Relaxed structures from a DFT study of C2H6 adsorbed on Si-terminated NbSi2(10-12)

They can include metastable forms and reference structures, such as a clean host or a free molecule. Learned potentials proposed many of the starting structures, and made any amorphous part.

A slab (C2H6Nb27Si60), relaxed in rev-vdW-DF2 with the first 45 atoms held:
95
Lattice="14.3393 0 0 -4.658 10.7008 0 0 0 25" pbc="T T F"
Si 10.837 1.617 6
Si 6.56 2.243 6.037
Si -0.275 5.184 6
Si 9.787 5.81 6.037
Si 2.952 8.751 6
Si -1.325 9.377 6.037
Si 13.782 0.504 6.487
Si 2.67 4.071 6.487
Si 5.897 7.638 6.487
Nb 8.364 0.541 6.881
Si 4.105 1.081 6.863
Nb 11.592 4.108 6.881
Si 7.332 4.648 6.863
Nb 0.479 7.674 6.881
Si 10.559 8.215 6.863
Nb 0.284 2.986 7.313
Nb 3.511 6.553 7.313
Nb 6.738 10.12 7.313
Nb 1.702 0.082 7.744
Nb 4.929 3.648 7.744
Nb 8.156 7.215 7.744
Si 9.119 3.031 7.763
Si -1.993 6.598 7.763
Si 1.234 10.165 7.763
Si 12.238 1.901 8.138
Si 1.126 5.468 8.138
Si 4.353 9.035 8.138
Si 6.803 2.023 8.588
Si 2.526 2.649 8.626
Si 10.03 5.59 8.588
Si 5.753 6.216 8.626
Si -1.082 9.157 8.588
Si 8.981 9.783 8.626
Si 9.748 0.911 9.076
Si -1.364 4.478 9.076
Si 1.863 8.045 9.076
Nb 4.331 0.947 9.47
Si 0.071 1.487 9.451
Nb 7.558 4.514 9.47
Si 3.298 5.054 9.451
Nb 10.785 8.081 9.47
Si 6.525 8.621 9.451
Nb 10.589 3.393 9.901
Nb -0.523 6.96 9.901
Nb 2.704 10.526 9.901
Nb 12.006 0.494 10.31
Si 5.085 3.425 10.323
Nb 0.893 4.06 10.306
Si 8.312 6.991 10.323
Nb 4.121 7.628 10.31
Si -2.8 10.558 10.323
Si 8.221 2.304 10.712
Si 11.448 5.87 10.712
Si 0.336 9.438 10.712
Si 12.835 3.069 11.181
Si 1.723 6.636 11.182
Si 4.95 10.204 11.182
Si 2.726 2.431 11.257
Si 5.952 5.998 11.257
Si 9.18 9.564 11.256
Si 5.707 1.326 11.711
Si 8.936 4.892 11.71
Si -2.176 8.459 11.709
Nb 0.31 1.384 12.033
Nb 3.536 4.95 12.035
Nb 6.764 8.518 12.036
Si 10.462 1.902 12.217
Si -0.651 5.469 12.215
Si 2.576 9.036 12.216
Nb 3.357 0.203 12.409
Nb 6.584 3.771 12.409
Nb 9.812 7.338 12.409
Si 12.269 0.23 12.948
Nb 7.966 0.887 12.867
Si 1.151 3.794 12.938
Nb 11.194 4.455 12.868
Si 4.381 7.361 12.945
Nb 0.082 8.02 12.868
Si 4.203 2.637 13.21
Si 7.431 6.204 13.207
Si -3.68 9.771 13.206
Si 12.819 2.608 13.578
Si 8.919 3.298 13.606
Si 1.701 6.167 13.577
Si -2.193 6.865 13.607
Si 4.927 9.736 13.577
Si 1.034 10.431 13.606
H 0.67 1.371 15.624
H 2.421 3.203 15.848
H 0.807 3.833 16.251
C 1.044 1.691 16.61
C 1.585 3.117 16.561
H 1.825 0.975 16.907
H 0.214 1.599 17.326
H 1.958 3.442 17.543

A slab (C2H6Nb27Si60), relaxed in rev-vdW-DF2 with the first 45 atoms held:
95
Lattice="14.3393 0 0 -4.658 10.7008 0 0 0 25" pbc="T T F"
Si 10.837 1.617 6
Si 6.56 2.243 6.037
Si -0.275 5.184 6
Si 9.787 5.81 6.037
Si 2.952 8.751 6
Si -1.325 9.377 6.037
Si 13.782 0.504 6.487
Si 2.67 4.071 6.487
Si 5.897 7.638 6.487
Nb 8.364 0.541 6.881
Si 4.105 1.081 6.863
Nb 11.592 4.108 6.881
Si 7.332 4.648 6.863
Nb 0.479 7.674 6.881
Si 10.559 8.215 6.863
Nb 0.284 2.986 7.313
Nb 3.511 6.553 7.313
Nb 6.738 10.12 7.313
Nb 1.702 0.082 7.744
Nb 4.929 3.648 7.744
Nb 8.156 7.215 7.744
Si 9.119 3.031 7.763
Si -1.993 6.598 7.763
Si 1.234 10.165 7.763
Si 12.238 1.901 8.138
Si 1.126 5.468 8.138
Si 4.353 9.035 8.138
Si 6.803 2.023 8.588
Si 2.526 2.649 8.626
Si 10.03 5.59 8.588
Si 5.753 6.216 8.626
Si -1.082 9.157 8.588
Si 8.981 9.783 8.626
Si 9.748 0.911 9.076
Si -1.364 4.478 9.076
Si 1.863 8.045 9.076
Nb 4.331 0.947 9.47
Si 0.071 1.487 9.451
Nb 7.558 4.514 9.47
Si 3.298 5.054 9.451
Nb 10.785 8.081 9.47
Si 6.525 8.621 9.451
Nb 10.589 3.393 9.901
Nb -0.523 6.96 9.901
Nb 2.704 10.526 9.901
Nb 12.006 0.493 10.31
Si 5.085 3.424 10.323
Nb 0.894 4.06 10.305
Si 8.312 6.992 10.323
Nb 4.121 7.628 10.309
Si -2.8 10.558 10.323
Si 8.221 2.304 10.712
Si 11.448 5.871 10.712
Si 0.336 9.437 10.712
Si 12.835 3.069 11.18
Si 1.723 6.635 11.18
Si 4.95 10.204 11.182
Si 2.725 2.431 11.258
Si 5.952 5.997 11.256
Si 9.18 9.565 11.257
Si 5.708 1.326 11.711
Si 8.935 4.892 11.71
Si -2.178 8.46 11.71
Nb 0.309 1.384 12.033
Nb 3.536 4.95 12.037
Nb 6.764 8.518 12.035
Si 10.463 1.902 12.216
Si -0.651 5.469 12.216
Si 2.577 9.035 12.216
Nb 3.357 0.203 12.409
Nb 6.584 3.771 12.41
Nb 9.811 7.338 12.41
Si 12.268 0.229 12.947
Nb 7.966 0.887 12.866
Si 1.15 3.798 12.932
Nb 11.194 4.454 12.867
Si 4.382 7.362 12.945
Nb 0.081 8.02 12.867
Si 4.204 2.636 13.21
Si 7.431 6.204 13.207
Si -3.682 9.773 13.21
Si 12.818 2.606 13.575
Si 8.92 3.297 13.606
Si 1.709 6.177 13.575
Si -2.193 6.865 13.608
Si 4.927 9.736 13.577
Si 1.034 10.43 13.606
H 1.582 2.218 15.645
H 0.129 4.313 15.902
H 0.069 1.846 16.493
C 1.006 2.422 16.561
C 0.733 3.914 16.734
H 1.669 4.492 16.77
H 1.58 2.018 17.408
H 0.18 4.119 17.663

A slab (C2H6Nb27Si60), relaxed in rev-vdW-DF2 with the first 45 atoms held:
95
Lattice="14.3393 0 0 -4.658 10.7008 0 0 0 25" pbc="T T F"
Si 10.837 1.617 6
Si 6.56 2.243 6.037
Si -0.275 5.184 6
Si 9.787 5.81 6.037
Si 2.952 8.751 6
Si -1.325 9.377 6.037
Si 13.782 0.504 6.487
Si 2.67 4.071 6.487
Si 5.897 7.638 6.487
Nb 8.364 0.541 6.881
Si 4.105 1.081 6.863
Nb 11.592 4.108 6.881
Si 7.332 4.648 6.863
Nb 0.479 7.674 6.881
Si 10.559 8.215 6.863
Nb 0.284 2.986 7.313
Nb 3.511 6.553 7.313
Nb 6.738 10.12 7.313
Nb 1.702 0.082 7.744
Nb 4.929 3.648 7.744
Nb 8.156 7.215 7.744
Si 9.119 3.031 7.763
Si -1.993 6.598 7.763
Si 1.234 10.165 7.763
Si 12.238 1.901 8.138
Si 1.126 5.468 8.138
Si 4.353 9.035 8.138
Si 6.803 2.023 8.588
Si 2.526 2.649 8.626
Si 10.03 5.59 8.588
Si 5.753 6.216 8.626
Si -1.082 9.157 8.588
Si 8.981 9.783 8.626
Si 9.748 0.911 9.076
Si -1.364 4.478 9.076
Si 1.863 8.045 9.076
Nb 4.331 0.947 9.47
Si 0.071 1.487 9.451
Nb 7.558 4.514 9.47
Si 3.298 5.054 9.451
Nb 10.785 8.081 9.47
Si 6.525 8.621 9.451
Nb 10.589 3.393 9.901
Nb -0.523 6.96 9.901
Nb 2.704 10.526 9.901
Nb 12.006 0.494 10.309
Si 5.085 3.424 10.323
Nb 0.894 4.061 10.31
Si 8.312 6.991 10.323
Nb 4.121 7.628 10.31
Si -2.8 10.559 10.323
Si 8.22 2.304 10.712
Si 11.448 5.871 10.712
Si 0.336 9.438 10.712
Si 12.835 3.07 11.182
Si 1.723 6.636 11.182
Si 4.949 10.203 11.181
Si 2.725 2.431 11.257
Si 5.952 5.997 11.255
Si 9.18 9.565 11.257
Si 5.709 1.325 11.71
Si 8.936 4.892 11.709
Si -2.177 8.46 11.71
Nb 0.309 1.383 12.036
Nb 3.537 4.951 12.036
Nb 6.764 8.518 12.031
Si 10.461 1.902 12.216
Si -0.651 5.469 12.216
Si 2.577 9.035 12.215
Nb 3.357 0.204 12.409
Nb 6.584 3.771 12.409
Nb 9.811 7.337 12.409
Si 12.264 0.227 12.944
Nb 7.967 0.887 12.867
Si 1.154 3.795 12.945
Nb 11.193 4.454 12.867
Si 4.384 7.363 12.945
Nb 0.081 8.021 12.867
Si 4.205 2.638 13.207
Si 7.431 6.205 13.204
Si -3.681 9.771 13.208
Si 12.811 2.601 13.578
Si 8.919 3.298 13.607
Si 1.702 6.171 13.577
Si -2.194 6.865 13.607
Si 4.931 9.737 13.576
Si 1.035 10.431 13.606
H 7.962 8.98 15.62
H 6.14 7.213 15.875
H 8.528 7.639 16.63
C 7.794 8.457 16.575
H 5.628 8.749 16.609
C 6.364 7.932 16.68
H 8.022 9.165 17.386
H 6.192 7.416 17.636

A slab (C2H6Nb27Si60), relaxed in rev-vdW-DF2 with the first 45 atoms held:
95
Lattice="14.3393 0 0 -4.658 10.7008 0 0 0 25" pbc="T T F"
Si 10.837 1.617 6
Si 6.56 2.243 6.037
Si -0.275 5.184 6
Si 9.787 5.81 6.037
Si 2.952 8.751 6
Si -1.325 9.377 6.037
Si 13.782 0.504 6.487
Si 2.67 4.071 6.487
Si 5.897 7.638 6.487
Nb 8.364 0.541 6.881
Si 4.105 1.081 6.863
Nb 11.592 4.108 6.881
Si 7.332 4.648 6.863
Nb 0.479 7.674 6.881
Si 10.559 8.215 6.863
Nb 0.284 2.986 7.313
Nb 3.511 6.553 7.313
Nb 6.738 10.12 7.313
Nb 1.702 0.082 7.744
Nb 4.929 3.648 7.744
Nb 8.156 7.215 7.744
Si 9.119 3.031 7.763
Si -1.993 6.598 7.763
Si 1.234 10.165 7.763
Si 12.238 1.901 8.138
Si 1.126 5.468 8.138
Si 4.353 9.035 8.138
Si 6.803 2.023 8.588
Si 2.526 2.649 8.626
Si 10.03 5.59 8.588
Si 5.753 6.216 8.626
Si -1.082 9.157 8.588
Si 8.981 9.783 8.626
Si 9.748 0.911 9.076
Si -1.364 4.478 9.076
Si 1.863 8.045 9.076
Nb 4.331 0.947 9.47
Si 0.071 1.487 9.451
Nb 7.558 4.514 9.47
Si 3.298 5.054 9.451
Nb 10.785 8.081 9.47
Si 6.525 8.621 9.451
Nb 10.589 3.393 9.901
Nb -0.523 6.96 9.901
Nb 2.704 10.526 9.901
Nb 12.006 0.493 10.305
Si 5.085 3.425 10.323
Nb 0.894 4.061 10.309
Si 8.312 6.991 10.324
Nb 4.121 7.627 10.309
Si -2.8 10.558 10.323
Si 8.221 2.304 10.712
Si 11.448 5.87 10.712
Si 0.336 9.438 10.712
Si 12.835 3.068 11.18
Si 1.723 6.637 11.182
Si 4.95 10.203 11.18
Si 2.725 2.43 11.256
Si 5.953 5.998 11.257
Si 9.179 9.565 11.257
Si 5.708 1.325 11.71
Si 8.935 4.893 11.711
Si -2.177 8.46 11.71
Nb 0.309 1.383 12.036
Nb 3.537 4.951 12.035
Nb 6.763 8.518 12.035
Si 10.461 1.901 12.216
Si -0.65 5.468 12.216
Si 2.577 9.036 12.216
Nb 3.357 0.204 12.41
Nb 6.584 3.771 12.41
Nb 9.811 7.338 12.41
Si 12.264 0.232 12.934
Nb 7.967 0.887 12.866
Si 1.155 3.795 12.945
Nb 11.194 4.453 12.867
Si 4.381 7.363 12.945
Nb 0.081 8.021 12.867
Si 4.203 2.638 13.207
Si 7.431 6.206 13.209
Si -3.68 9.771 13.209
Si 12.822 2.61 13.575
Si 8.919 3.297 13.608
Si 1.701 6.17 13.577
Si -2.194 6.864 13.606
Si 4.933 9.741 13.576
Si 1.035 10.431 13.606
H 8.214 9.801 15.811
H 11.184 1.016 15.872
H 13.669 0.616 16.279
C 8.252 10.581 16.589
C 11.546 0.534 16.794
H 6.129 10.498 17.096
H 8.613 10.104 17.512
H 11.585 1.31 17.573

A slab (C2H6Nb27Si60), relaxed in rev-vdW-DF2 with the first 45 atoms held:
95
Lattice="14.3393 0 0 -4.658 10.7008 0 0 0 25" pbc="T T F"
Si 10.837 1.617 6
Si 6.56 2.243 6.037
Si -0.275 5.184 6
Si 9.787 5.81 6.037
Si 2.952 8.751 6
Si -1.325 9.377 6.037
Si 13.782 0.504 6.487
Si 2.67 4.071 6.487
Si 5.897 7.638 6.487
Nb 8.364 0.541 6.881
Si 4.105 1.081 6.863
Nb 11.592 4.108 6.881
Si 7.332 4.648 6.863
Nb 0.479 7.674 6.881
Si 10.559 8.215 6.863
Nb 0.284 2.986 7.313
Nb 3.511 6.553 7.313
Nb 6.738 10.12 7.313
Nb 1.702 0.082 7.744
Nb 4.929 3.648 7.744
Nb 8.156 7.215 7.744
Si 9.119 3.031 7.763
Si -1.993 6.598 7.763
Si 1.234 10.165 7.763
Si 12.238 1.901 8.138
Si 1.126 5.468 8.138
Si 4.353 9.035 8.138
Si 6.803 2.023 8.588
Si 2.526 2.649 8.626
Si 10.03 5.59 8.588
Si 5.753 6.216 8.626
Si -1.082 9.157 8.588
Si 8.981 9.783 8.626
Si 9.748 0.911 9.076
Si -1.364 4.478 9.076
Si 1.863 8.045 9.076
Nb 4.331 0.947 9.47
Si 0.071 1.487 9.451
Nb 7.558 4.514 9.47
Si 3.298 5.054 9.451
Nb 10.785 8.081 9.47
Si 6.525 8.621 9.451
Nb 10.589 3.393 9.901
Nb -0.523 6.96 9.901
Nb 2.704 10.526 9.901
Nb 12.006 0.493 10.306
Si 5.085 3.425 10.323
Nb 0.894 4.061 10.31
Si 8.312 6.991 10.323
Nb 4.121 7.628 10.31
Si -2.8 10.558 10.323
Si 8.221 2.304 10.712
Si 11.448 5.871 10.712
Si 0.336 9.438 10.712
Si 12.835 3.068 11.182
Si 1.723 6.637 11.182
Si 4.95 10.203 11.181
Si 2.725 2.431 11.256
Si 5.953 5.998 11.256
Si 9.18 9.565 11.256
Si 5.708 1.325 11.71
Si 8.936 4.892 11.709
Si -2.178 8.46 11.711
Nb 0.309 1.383 12.036
Nb 3.537 4.951 12.036
Nb 6.764 8.518 12.033
Si 10.462 1.902 12.215
Si -0.651 5.469 12.216
Si 2.578 9.036 12.216
Nb 3.357 0.204 12.41
Nb 6.585 3.771 12.409
Nb 9.811 7.337 12.41
Si 12.266 0.227 12.937
Nb 7.967 0.888 12.867
Si 1.154 3.795 12.945
Nb 11.194 4.453 12.867
Si 4.384 7.363 12.947
Nb 0.081 8.021 12.867
Si 4.203 2.638 13.207
Si 7.431 6.204 13.207
Si -3.684 9.771 13.211
Si 12.815 2.602 13.577
Si 8.919 3.298 13.607
Si 1.701 6.17 13.577
Si -2.193 6.864 13.606
Si 4.933 9.741 13.577
Si 1.034 10.431 13.606
H 7.163 8.546 15.619
H 8.821 10.434 15.991
H 11.815 0.329 16.187
C 7.401 8.905 16.633
C 7.91 10.344 16.605
H 8.153 8.22 17.051
H 6.489 8.813 17.243
H 12.816 0.004 17.615
